Relaxed structures from a DFT study of CNH2 adsorbed on Al/Rh-terminated RhAl(110)

They can include metastable forms and reference structures, such as a clean host or a free molecule. Learned potentials proposed many of the starting structures, and made any amorphous part.

A slab (Al32CH2NRh32), relaxed in rev-vdW-DF2 with the first 32 atoms held:
68
Lattice="10.3569 0 0 -3.4523 9.7646 0 0 0 22.5" pbc="T T F"
Rh 0.863 1.221 6
Al 3.452 1.221 6
Rh 6.042 1.221 6
Al 8.631 1.221 6
Al 0 3.662 6
Rh 2.589 3.662 6
Al 5.178 3.662 6
Rh 7.768 3.662 6
Rh -0.863 6.103 6
Al 1.726 6.103 6
Rh 4.315 6.103 6
Al 6.905 6.103 6
Al -1.726 8.544 6
Rh 0.863 8.544 6
Al 3.452 8.544 6
Rh 6.042 8.544 6
Al 0 0 8.114
Rh 2.589 0 8.114
Al 5.178 0 8.114
Rh 7.768 0 8.114
Rh -0.863 2.441 8.114
Al 1.726 2.441 8.114
Rh 4.315 2.441 8.114
Al 6.905 2.441 8.114
Al -1.726 4.882 8.114
Rh 0.863 4.882 8.114
Al 3.452 4.882 8.114
Rh 6.042 4.882 8.114
Rh -2.589 7.324 8.114
Al 0 7.324 8.114
Rh 2.589 7.324 8.114
Al 5.179 7.324 8.114
Rh 0.871 1.216 10.187
Al 3.443 1.207 10.239
Rh 6.019 1.229 10.2
Al 8.637 1.216 10.246
Rh 2.605 3.644 10.2
Al 0 3.662 10.243
Al 5.179 3.662 10.245
Rh 7.752 3.68 10.2
Rh -0.871 6.108 10.187
Al 1.72 6.108 10.246
Rh 4.338 6.094 10.199
Al 6.914 6.116 10.239
Rh 0.856 8.55 10.187
Al 3.452 8.544 10.242
Rh 6.049 8.538 10.187
Al -1.726 8.544 10.263
Rh -0.834 2.44 12.247
Rh 0.835 4.883 12.247
Rh 2.578 7.35 12.247
Rh 4.326 9.737 12.247
Rh 2.613 0.034 12.266
Rh 7.744 7.29 12.266
Al 7.006 2.369 12.4
Rh 4.379 2.531 12.379
Rh 5.978 4.791 12.38
Al 3.351 4.954 12.399
Al -0.003 7.325 12.425
Al -3.45 9.763 12.425
Al 5.192 0.027 12.475
Al 1.748 2.463 12.474
Al 8.609 4.861 12.475
Al 5.165 7.295 12.474
C 5.177 3.661 13.806
N 5.174 3.66 15.129
H 4.667 2.949 15.656
H 5.678 4.372 15.658

A slab (Al32CH2NRh32), relaxed in rev-vdW-DF2 with the first 32 atoms held:
68
Lattice="10.3569 0 0 -3.4523 9.7646 0 0 0 22.5" pbc="T T F"
Rh 0.863 1.221 6
Al 3.452 1.221 6
Rh 6.042 1.221 6
Al 8.631 1.221 6
Al 0 3.662 6
Rh 2.589 3.662 6
Al 5.178 3.662 6
Rh 7.768 3.662 6
Rh -0.863 6.103 6
Al 1.726 6.103 6
Rh 4.315 6.103 6
Al 6.905 6.103 6
Al -1.726 8.544 6
Rh 0.863 8.544 6
Al 3.452 8.544 6
Rh 6.042 8.544 6
Al 0 0 8.114
Rh 2.589 0 8.114
Al 5.178 0 8.114
Rh 7.768 0 8.114
Rh -0.863 2.441 8.114
Al 1.726 2.441 8.114
Rh 4.315 2.441 8.114
Al 6.905 2.441 8.114
Al -1.726 4.882 8.114
Rh 0.863 4.882 8.114
Al 3.452 4.882 8.114
Rh 6.042 4.882 8.114
Rh -2.589 7.324 8.114
Al 0 7.324 8.114
Rh 2.589 7.324 8.114
Al 5.179 7.324 8.114
Rh 0.886 1.212 10.2
Al 3.462 1.234 10.239
Rh 6.033 1.226 10.187
Al 8.624 1.225 10.246
Al 0 3.662 10.242
Rh 2.597 3.656 10.187
Rh 7.76 3.668 10.187
Rh -0.885 6.111 10.2
Al 1.733 6.098 10.246
Rh 4.323 6.098 10.187
Al 6.895 6.09 10.239
Al -1.726 8.544 10.245
Al 3.453 8.544 10.242
Rh 6.057 8.526 10.2
Rh 0.848 8.562 10.199
Al 5.178 3.662 10.263
Rh 7.739 0.001 12.247
Rh -0.874 2.468 12.247
Rh 0.874 4.856 12.247
Rh 2.618 7.323 12.247
Rh 4.292 2.407 12.265
Rh 6.066 4.916 12.265
Al 10.255 0.072 12.399
Al 6.902 2.443 12.425
Al 3.455 4.88 12.425
Al 0.101 7.252 12.4
Rh -2.525 7.413 12.38
Rh -0.927 9.675 12.38
Al 1.713 2.413 12.475
Al -1.713 4.91 12.475
Al 5.2 7.345 12.475
Al 1.704 9.743 12.474
C -1.73 8.547 13.806
N -1.737 8.552 15.129
H -2.248 7.843 15.657
H -1.24 9.269 15.657
